Relaxed surfaces of MgBi2Cs4 (R-3m)

Miller indices refer to the conventional cell with roughly a = 6.7 Å, c = 31.7 Å. A slab's termination, or an adsorbate's site, needn't be the most stable one. Unless it was free, the lattice is the bulk crystal's, which may come from another functional.

A (0001) slab (2 Bi, 4 Cs and 1 Mg atoms), relaxed in r2SCAN:
7
Lattice="6.7667 0 0 -3.3834 5.8601 0 0 0 24.2113" pbc="T T F"
Cs 0 0 8.222
Bi 0 3.907 9.376
Cs 3.383 1.953 10.57
Mg 0 3.907 12.106
Cs 0 0 13.642
Bi 0 3.907 14.835
Cs 3.383 1.953 15.989

A (10-11) slab (6 Bi, 12 Cs and 3 Mg atoms), relaxed in r2SCAN:
21
Lattice="6.7667 0 0 -3.3834 10.7026 0 0 0 32.3244" pbc="T T F"
Cs 3.383 1.665 8.134
Cs 0 6.578 9.305
Bi 0 2.735 9.893
Mg 0 0.013 10.22
Bi 3.383 8.085 10.916
Cs 3.383 4.291 11.7
Cs 0 9.635 12.586
Cs 0 2.18 13.919
Cs 3.383 7.591 14.976
Bi 3.383 3.733 15.67
Mg 3.383 1.07 16.162
Bi 0 9.109 16.654
Cs 0 5.251 17.348
Cs 3.383 10.662 18.406
Cs 3.383 3.207 19.738
Cs 0 8.551 20.625
Bi 0 4.756 21.408
Mg 0 2.127 22.105
Bi 3.383 10.107 22.431
Cs 3.383 6.264 23.02
Cs 3.383 0.474 24.191

A (1 0 -1 10) slab (8 Bi, 16 Cs and 4 Mg atoms), relaxed in r2SCAN with the first 14 atoms held:
28
Lattice="6.7667 0 0 0 22.1878 0 0 0 29.7594" pbc="T T F"
Cs 0 9.228 13.036
Bi 3.383 6.974 13.1
Cs 0 4.685 13.232
Mg 0 13.421 13.49
Cs 0 22.156 13.748
Cs 0 17.613 13.944
Bi 3.383 19.867 13.88
Cs 3.383 14.387 15.815
Bi 0 12.133 15.879
Cs 3.383 9.844 16.011
Mg 3.383 18.58 16.269
Cs 3.383 5.128 16.528
Cs 3.383 0.585 16.724
Bi 0 2.838 16.659
Cs 0 7.687 7.985
Cs 0 12.047 8.313
Bi 3.383 9.739 8.412
Mg 3.383 8.203 10.665
Cs 3.383 16.953 11.033
Bi 0 14.775 11.132
Cs 3.383 12.392 11.394
Cs 0 19.609 18.365
Bi 3.383 17.225 18.628
Cs 0 15.048 18.727
Mg 0 1.61 19.095
Bi 0 0.073 21.347
Cs 3.383 19.954 21.446
Cs 3.383 2.125 21.775

A (10-17) slab (8 Bi, 16 Cs and 4 Mg atoms), relaxed in r2SCAN with the first 14 atoms held:
28
Lattice="6.7667 0 0 -3.3834 17.2539 0 0 0 32.0025" pbc="T T F"
Cs 0 4.03 12.552
Bi 3.383 6.31 12.791
Cs 0 8.545 13.091
Mg 0 12.61 14.214
Cs 0 16.675 15.338
Bi 0 1.655 15.637
Cs 3.383 3.936 15.876
Cs 3.383 8.674 16.126
Bi 0 10.955 16.365
Cs 3.383 13.189 16.665
Mg 0 0 17.788
Cs 0 4.065 18.912
Bi 3.383 6.299 19.211
Cs 0 8.58 19.45
Cs 0 7.766 7.855
Bi 3.383 9.749 8.576
Cs 0 12.022 8.83
Mg 3.383 7.855 10.547
Cs 3.383 11.785 11.978
Bi 0 14.264 12.073
Cs 3.383 16.291 12.378
Cs 0 13.573 19.624
Bi 3.383 15.6 19.929
Cs 3.383 0.825 20.025
Mg 3.383 4.755 21.455
Cs 0 0.588 23.172
Bi 3.383 2.86 23.426
Cs 0 4.843 24.148
